Relaxed structures from a DFT study of Mg on Si's site at the Lomer edge dislocation in Si (Fd-3m)

They can include metastable forms and reference structures, such as a clean host or a free molecule. Learned potentials proposed many of the starting structures, and made any amorphous part.

The defect in the dipole's cell (MgSi559), relaxed in r2SCAN:
560
Lattice="19.118 -19.3038 -1.9265 19.1181 19.3038 1.9234 0 0 15.3992" pbc="T T T"
Si 19.206 -17.247 -0.001
Si 21.221 -15.861 -0.002
Si 17.394 -15.842 -0.002
Si 15.891 -11.689 -0.004
Si 19.633 -11.733 -0.005
Si 23.475 -11.719 -0.005
Si 12.123 -11.57 -0.003
Si 14.047 -10.303 -0.001
Si 17.781 -10.322 -0.004
Si 21.556 -10.332 -0.007
Si 25.454 -10.349 -0.006
Si 8.277 -6.477 0.001
Si 12.115 -6.477 0.001
Si 15.823 -6.315 0
Si 19.53 -6.186 -0.004
Si 23.415 -6.118 -0.017
Si 31.319 -6.064 0.022
Si 27.387 -5.983 -0.024
Si 10.196 -5.24 0.001
Si 6.496 -5.026 0.001
Si 13.897 -5.026 0.001
Si 17.573 -4.813 -0.001
Si 21.394 -4.785 -0.006
Si 33.374 -4.75 0.002
Si 25.317 -4.655 -0.033
Si 29.41 -4.582 -0.013
Si 9.001 -1.245 0
Si 11.382 -1.246 0.001
Si 5.417 -0.764 0.001
Si 14.959 -0.762 0
Si 1.553 -0.708 0.001
Si 18.817 -0.701 0.002
Si 35.924 -0.668 -0.001
Si 22.665 -0.641 0.013
Si 31.992 -0.561 -0.008
Si 26.473 -0.53 0.116
Si 18.856 -18.591 1.924
Si 17.584 -14.485 1.922
Si 21.4 -14.489 1.922
Si 19.535 -13.102 1.921
Si 23.399 -13.124 1.92
Si 15.821 -13.004 1.92
Si 10.195 -9.021 1.926
Si 14.046 -9.021 1.926
Si 17.782 -8.986 1.922
Si 21.559 -8.937 1.913
Si 25.461 -8.908 1.914
Si 29.318 -8.911 1.918
Si 8.266 -7.752 1.926
Si 12.125 -7.753 1.926
Si 15.89 -7.629 1.925
Si 19.626 -7.557 1.92
Si 23.48 -7.541 1.91
Si 27.386 -7.448 1.904
Si 10.193 -3.994 1.925
Si 6.585 -3.724 1.926
Si 13.8 -3.724 1.925
Si 17.377 -3.458 1.924
Si 21.202 -3.425 1.925
Si 25.156 -3.319 1.93
Si 33.481 -3.346 1.923
Si 29.328 -3.102 1.907
Si 8.505 -2.478 1.925
Si 11.88 -2.479 1.925
Si 4.991 -2.098 1.925
Si 15.392 -2.096 1.924
Si 19.184 -2.047 1.924
Si 23.043 -2.007 1.923
Si 35.583 -2.021 1.923
Si 31.586 -1.898 1.922
Si 7.939 1.9 1.924
Si 12.439 1.9 1.925
Si 3.943 2.026 1.925
Si 16.434 2.027 1.926
Si 20.285 2.067 1.93
Si 34.529 2.095 1.922
Si 30.987 2.443 1.907
Si 27.619 2.456 1.921
Si 10.189 3.118 1.924
Si 14.332 3.348 1.925
Si 6.046 3.35 1.924
Si 18.274 3.444 1.927
Si 22.085 3.487 1.939
Si 25.698 3.706 1.923
Si 32.91 3.698 1.916
Si 29.31 3.973 1.92
Si 8.26 7.498 1.922
Si 12.13 7.492 1.923
Si 16.038 7.57 1.925
Si 19.876 7.566 1.924
Si 23.614 7.618 1.924
Si 27.381 7.737 1.923
Si 10.197 8.941 1.922
Si 14.063 8.935 1.925
Si 17.956 8.958 1.925
Si 21.726 8.981 1.925
Si 25.459 9.003 1.925
Si 29.313 9.003 1.924
Si 23.689 12.989 1.925
Si 16.137 13.128 1.93
Si 19.992 13.103 1.926
Si 18.134 14.494 1.925
Si 21.941 14.486 1.924
Si 27.042 -1.859 1.969
Si 24.051 2.129 1.953
Si 19.206 -17.246 3.848
Si 21.221 -15.86 3.847
Si 17.395 -15.841 3.848
Si 15.889 -11.692 3.848
Si 19.632 -11.733 3.844
Si 23.475 -11.719 3.844
Si 17.779 -10.324 3.847
Si 21.556 -10.334 3.841
Si 25.453 -10.35 3.841
Si 15.821 -6.315 3.85
Si 19.525 -6.192 3.847
Si 23.394 -6.157 3.845
Si 27.356 -6.018 3.842
Si 31.283 -6.033 3.844
Si 13.894 -5.027 3.85
Si 17.571 -4.817 3.848
Si 21.389 -4.802 3.845
Si 25.285 -4.732 3.843
Si 33.347 -4.741 3.847
Si 29.322 -4.559 3.838
Si 9.001 -1.244 3.849
Si 14.966 -0.763 3.849
Si 18.835 -0.705 3.849
Si 22.706 -0.661 3.85
Si 35.913 -0.668 3.848
Si 31.972 -0.55 3.847
Si 7.546 0.548 3.849
Si 12.834 0.548 3.849
Si 3.608 0.671 3.85
Si 16.772 0.672 3.849
Si 20.644 0.716 3.847
Si 34.104 0.764 3.848
Si 30.503 1.231 3.85
Si 10.191 4.581 3.848
Si 6.172 4.75 3.848
Si 14.21 4.746 3.85
Si 25.607 5.014 3.848
Si 33.012 5.006 3.841
Si 29.312 5.223 3.846
Si 8.231 6.048 3.847
Si 12.152 6.044 3.849
Si 23.681 6.305 3.849
Si 27.393 6.461 3.848
Si 31.233 6.46 3.847
Si 25.462 10.287 3.85
Si 22.125 15.843 3.849
Si 18.304 15.866 3.85
Si 20.318 17.251 3.849
Si 12.121 -11.575 3.854
Si 14.045 -10.306 3.853
Si 8.274 -6.476 3.851
Si 12.112 -6.477 3.85
Si 10.193 -5.24 3.85
Si 6.493 -5.026 3.85
Si 11.382 -1.245 3.85
Si 5.414 -0.764 3.85
Si 1.547 -0.708 3.85
Si 26.654 -0.545 3.881
Si 24.516 0.771 3.853
Si 28.12 1.236 3.853
Si 18.102 4.813 3.851
Si 21.907 4.834 3.859
Si 16.104 6.171 3.851
Si 19.962 6.208 3.854
Si 17.963 10.346 3.851
Si 21.731 10.315 3.85
Si 14.075 10.357 3.859
Si 16.05 11.729 3.853
Si 19.889 11.737 3.851
Si 23.62 11.676 3.85
Si 12.16 11.803 3.86
Si 18.856 -18.591 5.773
Si 17.584 -14.484 5.773
Si 21.401 -14.488 5.772
Si 19.536 -13.1 5.771
Si 23.4 -13.122 5.771
Si 15.821 -13.004 5.777
Si 10.193 -9.02 5.777
Si 14.045 -9.019 5.776
Si 17.779 -8.988 5.773
Si 21.551 -8.949 5.77
Si 25.453 -8.92 5.77
Si 29.314 -8.915 5.771
Si 8.264 -7.752 5.776
Si 12.124 -7.753 5.775
Si 15.889 -7.628 5.775
Si 19.622 -7.562 5.771
Si 23.467 -7.563 5.768
Si 27.379 -7.467 5.77
Si 10.192 -3.994 5.775
Si 6.584 -3.723 5.775
Si 13.801 -3.724 5.774
Si 17.38 -3.459 5.772
Si 21.207 -3.432 5.77
Si 25.161 -3.334 5.767
Si 33.472 -3.345 5.773
Si 29.322 -3.109 5.771
Si 8.504 -2.478 5.774
Si 11.881 -2.479 5.775
Si 4.989 -2.098 5.775
Si 15.394 -2.097 5.773
Si 19.189 -2.05 5.772
Si 23.049 -2.017 5.77
Si 35.577 -2.021 5.772
Si 27.062 -1.895 5.771
Si 31.578 -1.897 5.773
Si 7.939 1.9 5.774
Si 12.441 1.899 5.773
Si 3.942 2.026 5.774
Si 16.439 2.026 5.773
Si 20.296 2.057 5.771
Si 24.088 2.103 5.771
Si 34.528 2.097 5.772
Si 27.625 2.474 5.775
Si 31.002 2.467 5.775
Si 10.189 3.118 5.773
Si 14.334 3.347 5.774
Si 6.045 3.35 5.773
Si 18.282 3.439 5.772
Si 22.105 3.467 5.773
Si 25.701 3.714 5.776
Si 32.923 3.713 5.773
Si 29.316 3.986 5.777
Si 8.258 7.496 5.772
Si 12.128 7.492 5.773
Si 16.038 7.568 5.778
Si 19.872 7.573 5.775
Si 23.618 7.617 5.775
Si 27.382 7.733 5.776
Si 10.193 8.941 5.77
Si 14.064 8.93 5.78
Si 17.953 8.961 5.776
Si 21.728 8.979 5.775
Si 25.462 9.002 5.776
Si 29.313 9.002 5.776
Si 23.685 12.99 5.774
Si 16.119 13.135 5.775
Si 19.983 13.106 5.774
Si 18.12 14.496 5.774
Si 21.934 14.486 5.774
Si 19.206 -17.246 7.697
Si 21.221 -15.86 7.697
Si 17.394 -15.841 7.697
Si 15.89 -11.69 7.702
Si 19.632 -11.735 7.699
Si 23.475 -11.72 7.698
Si 12.122 -11.57 7.705
Si 25.453 -10.351 7.699
Si 14.046 -10.303 7.702
Si 17.78 -10.323 7.699
Si 21.554 -10.336 7.699
Si 8.274 -6.476 7.7
Si 12.112 -6.476 7.7
Si 15.821 -6.314 7.698
Si 19.525 -6.192 7.695
Si 23.393 -6.159 7.691
Si 27.356 -6.019 7.697
Si 31.283 -6.034 7.699
Si 10.193 -5.24 7.7
Si 6.492 -5.025 7.7
Si 13.894 -5.026 7.699
Si 17.571 -4.816 7.697
Si 21.388 -4.802 7.694
Si 25.284 -4.734 7.689
Si 33.347 -4.741 7.698
Si 29.322 -4.561 7.703
Si 9.001 -1.244 7.699
Si 11.382 -1.245 7.699
Si 5.414 -0.764 7.699
Si 14.966 -0.763 7.697
Si 1.547 -0.708 7.699
Si 18.834 -0.705 7.695
Si 22.705 -0.662 7.69
Si 35.913 -0.668 7.696
Si 31.973 -0.55 7.698
Si 26.65 -0.546 7.66
Si 7.546 0.548 7.699
Si 12.833 0.548 7.698
Si 3.608 0.672 7.699
Si 16.771 0.672 7.697
Si 20.643 0.716 7.696
Si 24.514 0.771 7.691
Si 34.104 0.764 7.697
Si 28.12 1.233 7.697
Si 30.503 1.23 7.7
Si 10.19 4.58 7.698
Si 6.171 4.75 7.698
Si 14.21 4.745 7.698
Si 18.104 4.809 7.696
Si 21.908 4.833 7.688
Si 25.608 5.011 7.703
Si 33.012 5.005 7.706
Si 29.307 5.215 7.711
Si 8.23 6.048 7.697
Si 12.149 6.043 7.698
Si 16.108 6.164 7.697
Si 19.963 6.205 7.694
Si 23.682 6.302 7.701
Si 27.393 6.459 7.704
Si 31.23 6.455 7.707
Si 17.957 10.349 7.7
Si 21.728 10.317 7.699
Si 25.46 10.288 7.7
Si 14.061 10.372 7.698
Si 16.042 11.735 7.7
Si 19.884 11.739 7.699
Si 23.617 11.677 7.699
Si 12.136 11.828 7.698
Si 22.122 15.843 7.699
Si 18.299 15.867 7.699
Si 20.314 17.251 7.698
Si 18.861 -18.591 9.622
Si 17.582 -14.486 9.624
Si 21.399 -14.49 9.623
Si 19.533 -13.103 9.623
Si 23.399 -13.125 9.622
Si 15.818 -13.006 9.626
Si 10.195 -9.019 9.626
Si 14.047 -9.017 9.625
Si 17.782 -8.985 9.623
Si 21.557 -8.94 9.625
Si 25.46 -8.91 9.625
Si 29.319 -8.912 9.623
Si 8.265 -7.752 9.625
Si 12.125 -7.752 9.625
Si 15.891 -7.627 9.624
Si 19.626 -7.557 9.622
Si 23.478 -7.546 9.625
Si 27.386 -7.45 9.634
Si 10.193 -3.994 9.624
Si 6.585 -3.724 9.624
Si 13.8 -3.724 9.623
Si 17.377 -3.458 9.621
Si 21.201 -3.426 9.615
Si 25.153 -3.325 9.601
Si 33.481 -3.347 9.623
Si 29.33 -3.105 9.635
Si 8.505 -2.478 9.623
Si 11.88 -2.478 9.624
Si 4.991 -2.097 9.624
Si 15.391 -2.096 9.622
Si 19.183 -2.046 9.621
Si 23.041 -2.008 9.617
Si 35.583 -2.021 9.621
Si 27.042 -1.869 9.57
Si 31.586 -1.899 9.624
Si 7.939 1.9 9.623
Si 12.438 1.899 9.623
Si 3.943 2.026 9.624
Si 16.433 2.027 9.62
Si 20.284 2.065 9.615
Si 24.05 2.128 9.59
Si 34.529 2.095 9.623
Si 27.614 2.44 9.635
Si 30.987 2.439 9.645
Si 10.188 3.118 9.623
Si 14.331 3.348 9.622
Si 6.045 3.351 9.623
Si 18.274 3.443 9.621
Si 22.084 3.486 9.609
Si 25.7 3.702 9.631
Si 32.909 3.697 9.631
Si 29.305 3.963 9.64
Si 8.258 7.496 9.623
Si 12.129 7.491 9.623
Si 16.04 7.566 9.619
Si 19.877 7.564 9.622
Si 23.614 7.617 9.624
Si 27.38 7.737 9.627
Si 10.193 8.94 9.624
Si 14.065 8.929 9.616
Si 17.957 8.955 9.622
Si 21.726 8.98 9.623
Si 25.459 9.003 9.624
Si 29.312 9.003 9.625
Si 23.685 12.99 9.623
Si 16.119 13.135 9.624
Si 19.983 13.106 9.623
Si 18.12 14.496 9.623
Si 21.934 14.486 9.623
Si 26.46 -0.535 11.411
Si 19.204 -17.247 11.548
Si 21.219 -15.862 11.547
Si 17.39 -15.844 11.548
Si 15.891 -11.688 11.549
Si 19.633 -11.733 11.548
Si 23.475 -11.72 11.547
Si 14.047 -10.303 11.549
Si 17.781 -10.322 11.548
Si 21.556 -10.333 11.548
Si 25.454 -10.35 11.548
Si 8.277 -6.476 11.55
Si 12.115 -6.476 11.549
Si 15.823 -6.313 11.548
Si 19.529 -6.186 11.545
Si 23.41 -6.126 11.549
Si 31.32 -6.065 11.521
Si 10.196 -5.24 11.549
Si 6.496 -5.026 11.549
Si 13.896 -5.025 11.548
Si 17.573 -4.812 11.547
Si 21.393 -4.787 11.545
Si 33.374 -4.75 11.543
Si 9.001 -1.245 11.549
Si 11.381 -1.246 11.549
Si 5.417 -0.763 11.549
Si 14.959 -0.763 11.547
Si 1.553 -0.708 11.548
Si 18.814 -0.701 11.543
Si 35.924 -0.669 11.546
Si 22.659 -0.642 11.527
Si 7.548 0.548 11.548
Si 12.83 0.549 11.548
Si 3.612 0.672 11.549
Si 16.761 0.676 11.546
Si 20.616 0.727 11.541
Si 24.452 0.81 11.507
Si 34.111 0.76 11.546
Si 10.19 4.58 11.548
Si 6.171 4.749 11.548
Si 14.211 4.746 11.548
Si 18.102 4.811 11.547
Si 21.914 4.823 11.548
Si 8.231 6.047 11.549
Si 12.152 6.043 11.548
Si 16.105 6.17 11.547
Si 19.967 6.2 11.548
Si 23.678 6.303 11.548
Si 17.964 10.343 11.546
Si 21.73 10.315 11.547
Si 25.46 10.288 11.549
Si 14.076 10.355 11.538
Si 16.051 11.728 11.544
Si 19.888 11.737 11.547
Si 23.619 11.676 11.548
Si 12.161 11.802 11.536
Si 22.125 15.843 11.548
Si 18.304 15.866 11.548
Si 20.318 17.252 11.548
Si 12.122 -11.57 11.55
Si 27.386 -5.986 11.562
Si 25.309 -4.668 11.56
Si 29.409 -4.584 11.555
Si 31.994 -0.563 11.555
Si 28.066 1.173 11.568
Si 30.471 1.182 11.562
Si 25.604 5.011 11.551
Si 33.008 5.003 11.553
Si 29.302 5.216 11.558
Si 27.388 6.46 11.551
Si 31.226 6.454 11.552
Si 18.861 -18.592 13.474
Si 17.582 -14.486 13.472
Si 21.4 -14.49 13.472
Si 19.533 -13.103 13.471
Si 23.399 -13.125 13.471
Si 15.818 -13.006 13.471
Si 10.195 -9.019 13.475
Si 14.048 -9.017 13.474
Si 17.785 -8.983 13.472
Si 21.561 -8.935 13.47
Si 25.461 -8.908 13.47
Si 29.322 -8.911 13.471
Si 8.265 -7.751 13.475
Si 12.126 -7.751 13.474
Si 15.893 -7.626 13.473
Si 19.629 -7.554 13.47
Si 23.483 -7.536 13.468
Si 27.389 -7.455 13.47
Si 10.195 -3.995 13.475
Si 6.591 -3.725 13.475
Si 13.797 -3.726 13.474
Si 17.365 -3.46 13.472
Si 21.167 -3.419 13.469
Si 33.585 -3.364 13.473
Si 25.033 -3.234 13.452
Si 29.612 -3.167 13.47
Si 8.508 -2.479 13.474
Si 11.88 -2.478 13.474
Si 5.001 -2.098 13.474
Si 15.384 -2.094 13.473
Si 19.162 -2.038 13.472
Si 22.983 -1.967 13.469
Si 35.64 -2.028 13.472
Si 31.725 -1.947 13.473
Mg 27.403 -1.798 13.473
Si 7.939 1.9 13.474
Si 12.439 1.9 13.473
Si 3.942 2.026 13.474
Si 16.434 2.028 13.473
Si 20.286 2.063 13.473
Si 24.075 2.103 13.475
Si 34.524 2.094 13.472
Si 27.599 2.438 13.48
Si 30.975 2.436 13.476
Si 10.189 3.118 13.473
Si 6.045 3.35 13.473
Si 14.332 3.348 13.473
Si 18.275 3.443 13.473
Si 22.099 3.467 13.474
Si 25.692 3.708 13.475
Si 32.901 3.691 13.473
Si 29.293 3.958 13.476
Si 8.26 7.497 13.473
Si 12.131 7.491 13.473
Si 16.038 7.57 13.473
Si 19.876 7.565 13.473
Si 23.614 7.617 13.473
Si 27.38 7.737 13.475
Si 10.197 8.94 13.473
Si 14.063 8.934 13.472
Si 17.956 8.957 13.473
Si 21.726 8.98 13.473
Si 25.458 9.003 13.474
Si 29.312 9.004 13.474
Si 23.689 12.989 13.473
Si 16.137 13.127 13.468
Si 19.992 13.103 13.472
Si 18.134 14.494 13.472
Si 21.94 14.486 13.473
Si 7.548 0.548 15.399
Si 12.83 0.549 15.399
Si 3.611 0.672 15.4
Si 16.762 0.676 15.399
Si 20.619 0.726 15.403
Si 24.459 0.809 15.44
Si 34.11 0.76 15.398
Si 28.066 1.185 15.4
Si 30.468 1.185 15.391
Si 10.191 4.58 15.398
Si 6.172 4.749 15.398
Si 14.211 4.746 15.399
Si 18.103 4.811 15.399
Si 21.914 4.823 15.399
Si 25.604 5.012 15.399
Si 33.008 5.003 15.393
Si 29.304 5.217 15.394
Si 8.232 6.048 15.398
Si 12.152 6.043 15.398
Si 16.105 6.17 15.399
Si 19.967 6.2 15.398
Si 23.678 6.304 15.399
Si 27.389 6.46 15.399
Si 31.226 6.455 15.396
Si 17.963 10.346 15.398
Si 21.73 10.316 15.398
Si 25.46 10.288 15.399
Si 14.069 10.367 15.398
Si 16.05 11.733 15.398
Si 19.888 11.739 15.398
Si 23.619 11.677 15.399
Si 12.152 11.822 15.398
Si 22.142 15.841 15.398
Si 18.346 15.861 15.399
Si 20.341 17.25 15.398
